Relaxed point defects in Ge2TeSe (Pm)

Each is one defect in a periodic cell, named by the atoms that it adds and removes. Nearby atoms may have rearranged, and its site needn't be the most stable one. Unless it was free, the lattice is the bulk crystal's, which may come from another functional.

Co in place of one Ge atom (CoGe23Se12Te12, charge -1, atomic moments summing to 1.9 μB), relaxed in r2SCAN+rVV10:
48
Lattice="4.7294 -8.0892 -5.8856 4.7294 8.0892 -5.8856 3.3687 0 11.7906" pbc="T T T"
Te 9.049 0.094 -8.727
Ge 8.986 0.072 -5.876
Se 6.44 -2.087 -5.749
Se 6.42 1.974 -5.688
Co 6.471 -6.104 -3.284
Ge 6.484 -2.053 -3.177
Ge 6.479 2.019 -3.123
Ge 6.51 6.08 -3.124
Te 4.28 -4.185 -2.829
Te 8.298 -4.205 -2.847
Te 4.171 -0.053 -2.838
Te 8.453 -0.058 -2.835
Te 4.183 4.015 -2.827
Te 8.448 4.011 -2.819
Ge 4.265 -3.98 -0.028
Ge 8.5 -3.961 -0.045
Ge 4.172 0.115 0.024
Ge 8.57 0.067 0.011
Ge 8.482 4.156 0.034
Ge 4.198 4.123 0.055
Se 5.989 -6.109 0.182
Se 1.697 -2.071 0.185
Se 5.959 -2.054 0.167
Se 10.29 -2.048 0.167
Se 1.696 1.996 0.152
Se 5.913 1.987 0.213
Se 10.275 1.979 0.192
Se 5.972 6.013 0.247
Ge 6.013 -1.995 2.723
Ge 6.054 -6.048 2.754
Ge 10.369 -1.978 2.754
Ge 5.984 2.015 2.78
Ge 10.337 2.016 2.763
Ge 6.033 6.037 2.843
Te 8.018 -4.04 3.023
Te 3.597 0.063 3.042
Te 7.997 -0.021 3.059
Te 7.997 3.974 3.086
Ge 8.124 -4.063 5.845
Ge 8.082 -7.968 5.885
Ge 3.762 0.085 5.873
Ge 8.066 0.068 5.9
Ge 8.053 4.148 5.933
Se 5.465 -2.043 6.098
Se 5.503 1.984 6.061
Ge 5.598 -2.059 8.67
Ge 5.561 2.03 8.655
Te 3.288 -0.054 8.922

Co in place of one Ge atom (CoGe23Se12Te12, charge -3), relaxed in r2SCAN+rVV10:
48
Lattice="4.7294 -8.0892 -5.8856 4.7294 8.0892 -5.8856 3.3687 0 11.7906" pbc="T T T"
Te 8.963 -0.127 -8.993
Ge 9.024 -0.128 -6.084
Ge 4.827 4.008 -5.851
Se 6.468 -2.04 -5.726
Se 6.433 1.903 -5.684
Co 4.457 -5.746 -4.443
Ge 6.522 -6.057 -3.311
Ge 6.5 -2.008 -3.186
Ge 6.583 5.964 -3.168
Ge 6.474 1.969 -3.09
Te 8.524 -4.061 -2.955
Te 4.187 -0.071 -2.851
Te 8.524 -0.046 -2.85
Te 4.179 3.946 -2.931
Te 8.491 3.907 -2.791
Te 4.259 -3.987 -2.717
Se 6.107 -6.35 0.034
Ge 8.427 -4.08 -0.019
Ge 8.548 -0.042 -0.036
Se 1.778 1.909 0.037
Ge 4.087 3.978 0.02
Ge 4.123 -3.883 0.132
Se 1.9 -2.33 0.135
Se 10.183 -2.121 0.12
Ge 4.105 0.1 0.069
Ge 8.632 3.997 0.097
Se 5.959 5.929 0.078
Se 5.903 -2.022 0.207
Se 10.371 1.907 0.212
Se 5.895 1.955 0.189
Ge 6.11 -6.233 2.555
Ge 10.282 -2.084 2.678
Ge 6.055 6.025 2.676
Ge 5.969 -2.01 2.77
Ge 6.004 2.014 2.763
Ge 10.429 2.005 2.772
Te 8.023 -4.163 2.945
Te 3.793 -0.127 3.015
Te 8.007 -0.089 3.032
Te 8.045 3.964 3.003
Ge 8.001 -4.043 5.846
Ge 8.081 -0.015 5.901
Ge 3.619 0.039 6.048
Se 5.401 1.935 6.044
Se 5.585 -2.195 6.098
Ge 5.57 -2.055 8.639
Ge 5.486 1.971 8.663
Te 3.341 -0.106 8.971

Co in place of one Ge atom (CoGe23Se12Te12, charge -2, atomic moments summing to 1.1 μB), loosely relaxed in r2SCAN+rVV10:
48
Lattice="4.7294 -8.0892 -5.8856 4.7294 8.0892 -5.8856 3.3687 0 11.7906" pbc="T T T"
Te 8.998 -0.098 -9.012
Ge 9.098 -0.104 -6.069
Ge 4.826 3.995 -5.866
Se 6.344 -2.061 -5.704
Se 6.406 1.886 -5.684
Co 4.5 -5.749 -4.477
Ge 6.594 -6.083 -3.274
Ge 6.572 5.973 -3.174
Ge 6.462 -2.022 -3.147
Ge 6.484 1.964 -3.093
Te 8.499 -4.056 -2.922
Te 8.514 -0.063 -2.877
Te 4.176 3.952 -2.917
Te 4.173 -0.067 -2.842
Te 8.489 3.912 -2.783
Te 4.229 -4.004 -2.7
Se 6.135 -6.352 0.042
Ge 8.453 -4.047 -0.03
Ge 8.564 -0.034 -0.043
Ge 4.03 3.917 0.015
Ge 4.099 -3.887 0.148
Se 1.915 -2.342 0.121
Se 10.198 -2.105 0.124
Ge 4.094 0.083 0.076
Se 1.857 1.912 0.056
Ge 8.634 3.995 0.085
Se 6 5.954 0.068
Se 5.891 -2.057 0.215
Se 10.359 1.895 0.195
Se 5.866 1.963 0.196
Ge 6.086 -6.246 2.588
Ge 10.282 -2.071 2.68
Ge 6.096 6.036 2.651
Ge 5.982 -2.011 2.771
Ge 6.009 2.01 2.762
Ge 10.42 1.99 2.773
Te 8.02 -4.127 3.011
Te 3.793 -0.128 3.04
Te 7.993 -0.081 3.02
Te 8.046 3.959 3.003
Ge 7.939 -3.922 5.812
Ge 8.006 0.017 5.9
Se 5.642 -2.24 6.049
Ge 3.621 0.069 6.047
Se 5.411 1.975 6.058
Ge 5.566 -2.053 8.605
Ge 5.52 1.983 8.668
Te 3.321 -0.1 8.985

Co in place of one Ge atom (CoGe23Se12Te12, atomic moments summing to 2.7 μB), relaxed in r2SCAN+rVV10:
48
Lattice="4.7294 -8.0892 -5.8856 4.7294 8.0892 -5.8856 3.3687 0 11.7906" pbc="T T T"
Te 9.022 0.049 -8.744
Ge 9.003 0.064 -5.872
Se 6.434 -2.072 -5.737
Se 6.426 1.964 -5.695
Se 6.429 6.002 -5.72
Co 6.473 -6.052 -3.219
Ge 6.487 -2.044 -3.167
Ge 6.486 6.059 -3.16
Ge 6.492 2.016 -3.133
Te 8.464 -0.061 -2.852
Te 4.293 -4.193 -2.836
Te 8.33 -4.171 -2.843
Te 4.169 -0.049 -2.839
Te 4.197 4.015 -2.84
Te 8.447 4.02 -2.834
Ge 4.28 -3.975 -0.002
Ge 8.5 -3.964 -0.016
Ge 4.166 0.109 0.027
Ge 8.577 0.062 0.006
Ge 4.216 4.106 0.042
Ge 8.473 4.186 0.029
Se 6.004 -6.111 0.175
Se 5.961 -2.052 0.172
Se 10.28 -2.051 0.169
Se 1.664 1.995 0.189
Se 5.909 1.986 0.211
Se 10.28 1.974 0.17
Se 5.987 6.009 0.239
Ge 6.044 -6.048 2.748
Ge 6.039 -2.013 2.723
Ge 10.354 -2.005 2.746
Ge 10.34 1.995 2.733
Ge 5.992 2.007 2.779
Ge 6.045 6.041 2.832
Te 8.009 -4.051 3.026
Te 8.009 -0.024 3.045
Te 3.549 0.079 3.07
Te 8.001 3.964 3.062
Ge 8.047 -7.989 5.9
Ge 8.108 -4.03 5.883
Ge 3.75 0.117 5.905
Ge 8.07 0.056 5.897
Ge 8.077 4.107 5.913
Se 5.449 -2.014 6.099
Se 5.498 2.004 6.075
Ge 5.569 2.039 8.646
Ge 5.587 -2.037 8.663
Te 3.29 -0.046 8.93

Co in place of one Ge atom (CoGe23Se12Te12, charge +2, atomic moments summing to 2.7 μB), loosely relaxed in r2SCAN+rVV10:
48
Lattice="4.7294 -8.0892 -5.8856 4.7294 8.0892 -5.8856 3.3687 0 11.7906" pbc="T T T"
Te 8.996 0.055 -8.74
Ge 4.762 -4.023 -5.907
Ge 4.742 0.034 -5.885
Ge 9.018 0.063 -5.873
Se 6.478 -2.067 -5.716
Se 6.442 1.968 -5.679
Se 6.401 6.03 -5.712
Co 6.402 -6.017 -3.229
Ge 6.51 -2.061 -3.172
Ge 6.433 6.05 -3.178
Ge 6.511 2.014 -3.14
Te 8.315 -4.195 -2.865
Te 8.482 -0.034 -2.854
Te 4.33 -4.213 -2.82
Te 4.18 -0.053 -2.832
Te 4.181 3.99 -2.841
Te 8.44 4.054 -2.837
Ge 4.291 -3.975 0.015
Ge 8.507 -4.004 -0.021
Ge 4.184 0.091 0.022
Ge 8.566 0.072 -0.013
Ge 4.253 4.08 0.047
Ge 8.481 4.187 0.015
Se 10.264 -2.06 0.148
Se 5.998 -6.076 0.226
Se 5.974 -2.046 0.166
Se 1.647 1.999 0.16
Se 5.946 1.977 0.212
Se 10.263 1.998 0.173
Se 6.005 6.016 0.237
Ge 6.047 -1.991 2.691
Ge 10.342 -2.02 2.691
Ge 10.31 1.997 2.711
Ge 6.029 -6.026 2.762
Ge 6.009 1.988 2.772
Ge 6.029 6.019 2.816
Te 8.023 -4.005 3.017
Te 8.064 -0.024 3.051
Te 3.427 0.112 3.101
Te 7.998 3.97 3.055
Ge 8.038 -8 5.913
Ge 3.756 0.092 5.934
Ge 8.072 4.08 5.908
Se 5.456 -1.986 6.119
Se 5.501 1.998 6.114
Ge 5.598 -2.026 8.655
Ge 5.593 1.997 8.664
Te 3.253 -0.054 8.936

Co in place of one Ge atom (CoGe23Se12Te12, atomic moments summing to 2.8 μB), relaxed in HSE06:
48
Lattice="4.7294 -8.0892 -5.8856 4.7294 8.0892 -5.8856 3.3687 0 11.7906" pbc="T T T"
Te 9.005 0.031 -8.75
Ge 9.002 0.062 -5.863
Se 6.423 -2.074 -5.731
Se 6.42 1.968 -5.692
Co 6.48 -6.04 -3.235
Ge 6.487 -2.034 -3.168
Ge 6.494 6.059 -3.157
Ge 6.502 2.016 -3.135
Te 8.461 -0.063 -2.855
Te 4.269 -4.167 -2.827
Te 8.346 -4.137 -2.833
Te 4.167 -0.049 -2.842
Te 4.193 4.011 -2.847
Te 8.445 4.019 -2.836
Ge 4.273 -3.97 0.009
Ge 8.504 -3.967 -0.004
Ge 4.18 0.103 0.032
Ge 8.578 0.064 0.006
Ge 4.219 4.104 0.045
Ge 8.482 4.179 0.035
Se 1.654 1.993 0.148
Se 5.99 -6.111 0.185
Se 1.699 -2.084 0.169
Se 5.957 -2.054 0.177
Se 10.268 -2.053 0.165
Se 5.908 1.985 0.214
Se 10.273 1.974 0.176
Se 5.98 6.008 0.239
Ge 6.036 -6.046 2.749
Ge 6.057 -2.024 2.723
Ge 10.346 -2.022 2.733
Ge 10.35 2 2.734
Ge 5.995 2.004 2.777
Ge 6.065 6.05 2.822
Te 8.012 -4.065 3.032
Te 8.012 -0.025 3.037
Te 3.578 0.04 3.066
Te 8 3.964 3.056
Ge 8.045 -8.001 5.9
Ge 8.096 -4.019 5.89
Ge 3.756 0.113 5.911
Ge 8.073 0.06 5.901
Ge 8.083 4.11 5.917
Se 5.445 -2.015 6.106
Se 5.495 2.001 6.075
Ge 5.589 2.032 8.639
Ge 5.569 -2.008 8.665
Te 3.29 -0.036 8.923

Co in place of one Ge atom (CoGe23Se12Te12, charge -1, atomic moments summing to 1.9 μB), relaxed in HSE06:
48
Lattice="4.7294 -8.0892 -5.8856 4.7294 8.0892 -5.8856 3.3687 0 11.7906" pbc="T T T"
Te 9.018 0.065 -8.731
Ge 8.982 0.073 -5.876
Se 6.434 -2.089 -5.74
Se 6.409 1.977 -5.688
Co 6.505 -6.118 -3.301
Ge 6.498 -2.055 -3.174
Ge 6.482 2.018 -3.128
Ge 6.522 6.081 -3.126
Te 8.328 -4.171 -2.842
Te 4.24 -4.145 -2.817
Te 4.172 -0.051 -2.833
Te 8.443 -0.056 -2.838
Te 4.18 4.014 -2.835
Te 8.436 4.011 -2.817
Ge 4.254 -3.971 -0.011
Ge 8.507 -3.97 -0.046
Ge 4.175 0.12 0.038
Ge 8.569 0.07 0.011
Ge 8.49 4.156 0.04
Se 1.699 1.995 0.095
Ge 4.203 4.124 0.064
Se 5.969 -6.106 0.191
Se 1.697 -2.066 0.187
Se 5.948 -2.054 0.174
Se 10.27 -2.049 0.163
Se 5.909 1.993 0.22
Se 10.264 1.985 0.197
Se 5.961 6.018 0.251
Ge 6.048 -6.048 2.749
Ge 6.016 -2.002 2.728
Ge 10.368 -1.992 2.743
Ge 5.989 2.017 2.784
Ge 10.348 2.016 2.764
Ge 6.035 6.043 2.839
Te 8.017 -4.055 3.027
Te 3.632 0.02 3.035
Te 7.992 -0.025 3.056
Te 7.992 3.982 3.077
Ge 8.129 -4.069 5.845
Ge 8.088 -7.962 5.872
Ge 3.777 0.08 5.874
Ge 8.065 0.065 5.91
Ge 8.062 4.146 5.937
Se 5.463 -2.044 6.11
Se 5.504 1.979 6.061
Ge 5.602 -2.048 8.679
Ge 5.578 2.025 8.653
Te 3.279 -0.041 8.908

Co in place of one Ge atom (CoGe23Se12Te12, charge +3), relaxed in HSE06:
48
Lattice="4.7294 -8.0892 -5.8856 4.7294 8.0892 -5.8856 3.3687 0 11.7906" pbc="T T T"
Te 9.113 0.195 -8.747
Ge 4.763 -3.99 -5.865
Ge 9.05 0.051 -5.872
Ge 4.751 4.072 -5.887
Se 6.443 -2.02 -5.702
Se 6.429 1.992 -5.686
Se 6.336 -6.087 -5.451
Ge 6.516 -2.046 -3.182
Ge 6.522 2.034 -3.15
Ge 6.458 6.009 -3.173
Co 6.273 -6.08 -3.101
Te 8.164 -4.322 -2.91
Te 4.349 -4.205 -2.858
Te 4.219 -0.037 -2.873
Te 8.498 0.007 -2.882
Te 4.141 3.994 -2.883
Te 8.473 4.075 -2.868
Ge 4.287 -3.966 0.048
Ge 8.467 -4.038 -0.033
Ge 4.232 0.074 -0.003
Ge 8.567 0.067 -0.004
Ge 8.524 4.148 0.015
Se 10.236 -2.054 0.126
Se 5.963 -2.045 0.15
Ge 12.742 0.042 0.091
Ge 4.223 4.06 0.054
Se 6.029 -6.058 0.228
Se 1.697 -2.028 0.202
Se 5.96 1.999 0.229
Se 10.254 2.006 0.164
Se 5.972 6.024 0.243
Ge 10.288 -2.058 2.633
Ge 6.065 -1.992 2.681
Ge 10.296 2.01 2.699
Ge 6.071 -6.069 2.756
Ge 6.061 1.972 2.768
Ge 6.027 6.001 2.802
Te 8.057 -3.97 3.013
Te 8.072 -0.006 3.02
Te 7.999 3.976 3.028
Te 3.311 0.178 3.064
Ge 8.093 0.071 5.897
Ge 3.748 0.047 5.971
Se 5.483 -1.998 6.11
Se 5.478 1.984 6.076
Ge 5.657 -2.037 8.63
Ge 5.609 1.962 8.593
Te 3.223 -0.076 8.954

V in place of one Ge atom (Ge23Se12Te12V, charge +3, atomic moments summing to 1.9 μB), relaxed in r2SCAN+rVV10:
48
Lattice="4.7294 -8.0892 -5.8856 4.7294 8.0892 -5.8856 3.3687 0 11.7906" pbc="T T T"
Te 8.919 -0.035 -8.78
Ge 4.785 0.008 -5.904
Ge 4.761 4.083 -5.905
Ge 8.939 0.276 -5.795
Se 6.211 -6.148 -5.67
Se 6.441 -2.092 -5.701
Se 6.528 1.921 -5.717
Se 6.282 6.116 -5.71
Ge 6.424 -6.073 -3.167
Ge 6.462 6.046 -3.197
Ge 6.494 -2.061 -3.149
Ge 6.515 1.992 -3.146
Te 4.07 -4.068 -2.863
Te 8.475 -4.132 -2.853
Te 4.188 -0.05 -2.876
Te 8.498 -0.074 -2.891
Te 4.21 3.977 -2.856
Te 8.413 4.054 -2.822
Ge 8.612 -4.042 -0.019
Ge 4.207 -3.896 0.016
Ge 8.646 0.015 0.019
Ge 4.234 0.065 -0.034
Ge 4.33 4.054 0.01
Ge 8.294 4.417 0.045
Se 10.41 -2.016 0.133
Se 5.936 -5.946 0.237
Se 5.937 -2.021 0.185
V 12.522 0.012 0.166
Se 10.468 1.759 0.187
Se 6.005 1.952 0.168
Se 6.101 5.974 0.163
Ge 10.348 -2.061 2.699
Ge 6.018 -2.04 2.727
Ge 6.076 1.962 2.713
Ge 10.312 1.978 2.693
Ge 6.066 -6.066 2.795
Ge 6.06 6.021 2.752
Te 8.034 -0.095 3.013
Te 7.995 -4.055 3.056
Te 3.671 -0.023 3.056
Te 8.057 3.964 3.064
Ge 8.052 -4.004 5.938
Ge 3.75 0.135 5.906
Se 5.399 -1.922 6.099
Se 5.543 2.008 6.105
Ge 5.487 -1.973 8.666
Ge 5.593 1.969 8.676
Te 3.204 -0.025 9.132

V in place of one Ge atom (Ge23Se12Te12V, charge +1, atomic moments summing to 1.8 μB), relaxed in r2SCAN+rVV10:
48
Lattice="4.7294 -8.0892 -5.8856 4.7294 8.0892 -5.8856 3.3687 0 11.7906" pbc="T T T"
Te 8.983 0.032 -8.756
Ge 4.766 -4.043 -5.864
Ge 8.993 0.019 -5.894
Se 6.453 -2.065 -5.705
Se 6.423 1.97 -5.714
Se 6.389 -6.093 -5.575
Ge 6.491 2.023 -3.152
Ge 6.507 6.049 -3.153
Ge 6.52 -2.045 -3.141
V 6.322 -6.067 -2.945
Te 8.462 -0.042 -2.872
Te 4.206 4.018 -2.855
Te 8.457 4.012 -2.858
Te 4.208 -4.158 -2.823
Te 8.362 -4.157 -2.837
Te 4.182 -0.034 -2.847
Se 5.994 -6.109 0.03
Ge 8.531 -3.972 -0.032
Ge 4.253 -3.948 0.021
Ge 4.204 0.099 0.026
Ge 8.56 0.073 -0.004
Ge 4.217 4.086 0.041
Ge 8.495 4.177 0.021
Se 10.278 -2.044 0.148
Se 1.717 -2.07 0.175
Se 5.947 -2.043 0.171
Se 5.945 1.987 0.203
Se 10.267 1.996 0.151
Se 5.972 6.011 0.221
Ge 6.084 -6.053 2.665
Ge 10.31 -2.065 2.71
Ge 6.043 -2.032 2.728
Ge 10.289 1.987 2.716
Ge 6.021 2.005 2.761
Ge 6.035 6.054 2.813
Te 8.014 -4.052 3.044
Te 8.006 -0.037 3.037
Te 8.016 3.987 3.031
Te 3.572 0.069 3.07
Ge 8.057 -8.002 5.93
Ge 3.779 0.099 5.916
Ge 8.071 0.055 5.914
Ge 8.101 4.094 5.898
Se 5.459 -1.998 6.094
Se 5.526 1.999 6.079
Ge 5.588 2.034 8.64
Ge 5.555 -1.976 8.653
Te 3.285 -0.036 8.923

V in place of one Ge atom (Ge23Se12Te12V, charge -1, atomic moments summing to 3 μB), loosely relaxed in r2SCAN+rVV10:
48
Lattice="4.7294 -8.0892 -5.8856 4.7294 8.0892 -5.8856 3.3687 0 11.7906" pbc="T T T"
Te 8.97 0.004 -8.753
Ge 8.928 0.011 -5.889
Se 6.429 -2.1 -5.712
Se 6.421 1.952 -5.726
Se 6.38 -6.09 -5.599
Ge 6.532 6.064 -3.155
Ge 6.523 -1.977 -3.123
Ge 6.516 2.042 -3.149
V 6.332 -6.061 -2.959
Te 4.197 -0.032 -2.856
Te 8.503 -0.025 -2.873
Te 4.206 -4.083 -2.831
Te 8.37 -4.108 -2.815
Te 4.204 4.02 -2.846
Te 8.484 4.027 -2.849
Se 5.969 -6.149 0.034
Ge 4.219 -3.974 -0.02
Ge 8.473 -3.945 -0.022
Ge 8.552 0.034 -0.014
Ge 4.206 0.083 0.027
Ge 4.181 4.1 0.045
Ge 8.487 4.138 0.01
Se 1.723 -2.097 0.166
Se 5.966 -2.084 0.159
Se 10.269 -2.058 0.161
Se 5.937 1.972 0.182
Se 10.283 1.958 0.155
Se 5.949 5.986 0.25
Ge 6.089 -6.02 2.698
Ge 6.09 -2.012 2.742
Ge 6.022 2.019 2.746
Ge 10.308 -2.048 2.751
Ge 10.331 2.044 2.756
Ge 6.078 6.076 2.839
Te 8.034 -0.015 3.027
Te 8.029 3.984 3.046
Te 8.04 -4.065 3.052
Te 3.635 0.027 3.063
Ge 8.01 -7.961 5.933
Ge 8.082 -4.065 5.898
Ge 8.051 0.028 5.888
Ge 3.763 0.072 5.919
Ge 8.087 4.113 5.911
Se 5.459 -2.038 6.075
Se 5.507 1.967 6.06
Ge 5.557 -1.95 8.647
Ge 5.607 2.032 8.607
Te 3.294 -0.001 8.939

V in place of one Ge atom (Ge23Se12Te12V, charge -3, atomic moments summing to 3 μB), loosely relaxed in r2SCAN+rVV10:
48
Lattice="4.7294 -8.0892 -5.8856 4.7294 8.0892 -5.8856 3.3687 0 11.7906" pbc="T T T"
Te 9.004 0.006 -8.761
Ge 8.835 0.156 -5.9
Se 6.425 -2.112 -5.742
Se 6.476 1.837 -5.728
Se 6.514 5.855 -5.741
Se 6.302 -6.006 -5.577
Ge 6.571 6.092 -3.163
Ge 6.57 -1.959 -3.102
Ge 6.583 2.057 -3.121
V 6.341 -6.026 -2.93
Te 4.229 -0.008 -2.888
Te 8.574 -0.04 -2.902
Te 4.269 4.012 -2.851
Te 4.218 -4.057 -2.831
Te 8.406 -4.108 -2.835
Te 8.519 4.056 -2.811
Se 6.021 -6.173 -0.051
Ge 8.492 -4.023 -0.019
Ge 4.028 -3.886 0.016
Ge 8.604 -0.133 -0.019
Ge 4.168 0.002 0.024
Ge 12.553 0.264 0.043
Ge 4.182 3.956 0.05
Ge 8.208 4.364 0.044
Se 10.368 -2.142 0.14
Se 10.368 1.792 0.095
Se 5.884 -2.049 0.169
Se 5.941 1.913 0.189
Se 5.999 5.882 0.26
Ge 6.102 -5.963 2.7
Ge 10.382 2.053 2.727
Ge 6.116 -1.966 2.77
Ge 10.371 -2.04 2.81
Ge 6.067 2.037 2.77
Ge 6.133 6.097 2.902
Te 8.056 -4.033 3.036
Te 8.097 -0.016 2.996
Te 3.648 0.066 3.031
Te 8.09 3.986 3.042
Ge 8 -4.047 5.934
Ge 8.033 -0.084 5.871
Ge 3.596 0.114 5.906
Ge 8.07 4.034 5.903
Se 5.361 -1.993 6.088
Se 5.461 1.985 6.072
Ge 5.645 2.079 8.629
Ge 5.554 -1.886 8.655
Te 3.306 0.036 8.925

V in place of one Ge atom (Ge23Se12Te12V, charge -2, atomic moments summing to 2.5 μB), relaxed in r2SCAN+rVV10:
48
Lattice="4.7294 -8.0892 -5.8856 4.7294 8.0892 -5.8856 3.3687 0 11.7906" pbc="T T T"
V 9.423 -0.05 -11.665
Te 8.969 -0.071 -8.777
Se 6.493 1.929 -5.883
Ge 8.993 0.126 -5.754
Se 6.317 -1.945 -5.679
Se 6.424 6.025 -5.66
Ge 6.496 1.983 -3.366
Ge 6.512 -6.067 -3.159
Ge 6.47 -1.933 -3.063
Ge 6.514 5.991 -3.101
Te 4.248 -4.08 -2.858
Te 8.444 -4.01 -2.822
Te 4.127 0.005 -2.82
Te 8.476 0.021 -2.839
Te 4.181 4.023 -2.777
Te 8.411 3.95 -2.785
Ge 8.613 0.797 -0.059
Ge 7.995 3.307 -0.088
Ge 4.302 -4.037 -0.003
Ge 8.658 -3.91 0.043
Ge 3.902 0.161 -0.022
Se 10.568 -2.164 0.147
Se 5.952 -2.106 0.113
Se 10.928 1.716 0.134
Ge 4.072 4.331 0.134
Se 6.049 -6.1 0.229
Se 1.741 1.9 0.196
Se 5.626 2.199 0.271
Se 5.922 6.111 0.296
Ge 6.059 -2.001 2.655
Ge 10.391 -2.036 2.705
Ge 10.485 1.968 2.679
Ge 6.159 -6.065 2.803
Ge 5.96 2.089 2.838
Te 7.956 0.012 2.911
Ge 6.086 6.091 2.859
Te 8.037 -4.033 3.06
Te 3.766 -0.068 3.099
Te 8.007 4.022 3.068
Ge 8.013 0.114 5.781
Ge 7.884 -3.768 5.934
Ge 3.89 -0.032 5.899
Ge 8.004 4.157 5.901
Se 5.62 -2.05 6.053
Se 5.515 2.004 6.089
Ge 5.542 -2.022 8.556
Ge 5.569 2.063 8.683
Te 3.324 -0.049 9.065

V in place of one Ge atom (Ge23Se12Te12V, atomic moments summing to 2.5 μB), relaxed in r2SCAN+rVV10:
48
Lattice="4.7294 -8.0892 -5.8856 4.7294 8.0892 -5.8856 3.3687 0 11.7906" pbc="T T T"
Te 8.887 -0.065 -8.755
Ge 4.781 0.014 -5.914
Ge 8.843 0.324 -5.827
Se 6.294 -6.104 -5.711
Se 6.434 -2.094 -5.73
Se 6.542 1.906 -5.744
Se 6.293 6.112 -5.709
Ge 6.442 -6.044 -3.171
Ge 6.511 -2.058 -3.157
Ge 6.53 1.997 -3.144
Ge 6.46 6.072 -3.147
Te 4.13 -4.065 -2.87
Te 8.474 -4.12 -2.877
Te 4.163 -0.069 -2.857
Te 8.51 -0.094 -2.871
Te 4.217 3.945 -2.838
Te 8.403 4.025 -2.81
Ge 8.59 -4.036 -0.017
Ge 4.213 -3.89 -0.016
Ge 8.664 0.021 0.006
Ge 4.213 0.052 -0.013
Ge 4.334 4.034 0.026
V 12.575 0.047 0.12
Ge 8.299 4.375 0.066
Se 6.125 5.92 0.148
Se 5.895 -5.968 0.19
Se 10.414 -2.063 0.19
Se 5.951 -2.013 0.188
Se 10.466 1.756 0.169
Se 5.986 1.929 0.179
Ge 10.337 1.998 2.709
Ge 6.093 6.051 2.742
Ge 6.033 -6.045 2.781
Ge 10.351 -2.07 2.807
Ge 6.036 -2.035 2.753
Ge 6.048 1.982 2.757
Te 8.005 -4.1 3.014
Te 8.03 -0.085 3.025
Te 3.7 -0.033 3.048
Te 8.023 3.952 3.094
Ge 8.068 -4.025 5.898
Ge 3.733 0.124 5.89
Ge 8.056 4.198 5.919
Se 5.384 -1.934 6.112
Se 5.517 2.004 6.071
Ge 5.495 -1.965 8.695
Ge 5.58 1.998 8.679
Te 3.216 -0.024 9.059

V in place of one Ge atom (Ge23Se12Te12V, charge +2, atomic moments summing to 1.1 μB), relaxed in r2SCAN+rVV10:
48
Lattice="4.7294 -8.0892 -5.8856 4.7294 8.0892 -5.8856 3.3687 0 11.7906" pbc="T T T"
Te 8.917 -0.047 -8.784
Ge 4.775 0.007 -5.9
Se 6.419 -2.094 -5.691
Ge 8.919 0.269 -5.747
Se 6.519 1.919 -5.713
Se 6.275 6.101 -5.733
Se 6.205 -6.146 -5.643
Ge 6.453 6.065 -3.202
Ge 6.446 -6.073 -3.138
Ge 6.503 -2.046 -3.129
Ge 6.522 2.01 -3.126
Te 4.089 -4.059 -2.861
Te 4.182 -0.065 -2.88
Te 8.504 -0.08 -2.886
Te 4.216 3.975 -2.857
Te 8.473 -4.123 -2.844
Te 8.399 4.05 -2.822
Ge 8.577 -4.067 -0.007
Ge 4.211 -3.891 0.039
Ge 8.656 0.013 0.036
Ge 4.219 0.056 -0.02
Ge 4.32 4.047 0.006
Se 10.394 -2.027 0.131
Se 5.985 1.942 0.147
Ge 8.286 4.408 0.055
Se 5.922 -5.956 0.249
Se 5.941 -2.014 0.184
V 12.517 0.002 0.164
Se 10.474 1.752 0.195
Se 6.102 5.965 0.16
Ge 10.334 -2.052 2.705
Ge 6.035 -2.027 2.738
Ge 6.044 1.969 2.708
Ge 10.331 1.991 2.713
Ge 6.062 -6.048 2.818
Ge 6.062 6.027 2.76
Te 8.027 -0.085 2.999
Te 8.001 -4.068 3.052
Te 3.681 -0.032 3.062
Te 8.04 3.947 3.051
Ge 3.735 0.123 5.892
Ge 8.118 4.086 5.869
Ge 8.034 -4.005 5.957
Se 5.384 -1.932 6.097
Se 5.523 2.007 6.102
Ge 5.482 -1.971 8.68
Ge 5.587 1.976 8.679
Te 3.199 -0.021 9.125

V in place of one Ge atom (Ge23Se12Te12V, charge +1, atomic moments summing to 1.9 μB), relaxed in HSE06:
48
Lattice="4.7294 -8.0892 -5.8856 4.7294 8.0892 -5.8856 3.3687 0 11.7906" pbc="T T T"
Te 8.917 -0.067 -8.757
Ge 4.785 0.018 -5.895
Ge 4.741 4.113 -5.892
Ge 8.903 0.335 -5.792
Se 6.293 -6.103 -5.709
Se 6.424 -2.076 -5.686
Se 6.537 1.912 -5.715
Se 6.314 6.06 -5.723
Ge 6.45 -6.048 -3.192
Ge 6.477 6.038 -3.191
Ge 6.504 -2.055 -3.134
Ge 6.543 1.978 -3.133
Te 4.123 -4.076 -2.865
Te 8.47 -4.109 -2.866
Te 4.165 -0.05 -2.874
Te 8.503 -0.082 -2.885
Te 4.212 3.973 -2.849
Te 8.406 4.034 -2.812
Ge 8.579 -4.028 -0.017
Ge 4.198 -3.879 0.015
Ge 8.672 0.021 0.028
Ge 4.201 0.073 -0.019
Ge 4.323 4.065 0.026
V 12.557 0.019 0.127
Ge 8.289 4.397 0.059
Se 5.926 -5.949 0.233
Se 5.922 -2.005 0.2
Se 10.378 -2.047 0.194
Se 10.478 1.75 0.176
Se 5.951 1.953 0.171
Se 6.126 5.946 0.158
Ge 6.023 -2.044 2.746
Ge 6.023 1.973 2.726
Ge 10.358 1.957 2.694
Ge 6.104 6.025 2.736
Ge 6.06 -6.051 2.794
Ge 10.363 -2.071 2.766
Te 8.009 -4.074 3.025
Te 8.009 -0.088 3.006
Te 3.689 -0.022 3.042
Te 8.036 3.954 3.065
Ge 8.083 -4.027 5.92
Ge 3.712 0.119 5.881
Se 5.361 -1.924 6.112
Se 5.484 1.999 6.089
Ge 5.488 -1.981 8.673
Ge 5.567 1.989 8.656
Te 3.238 -0.009 9.058
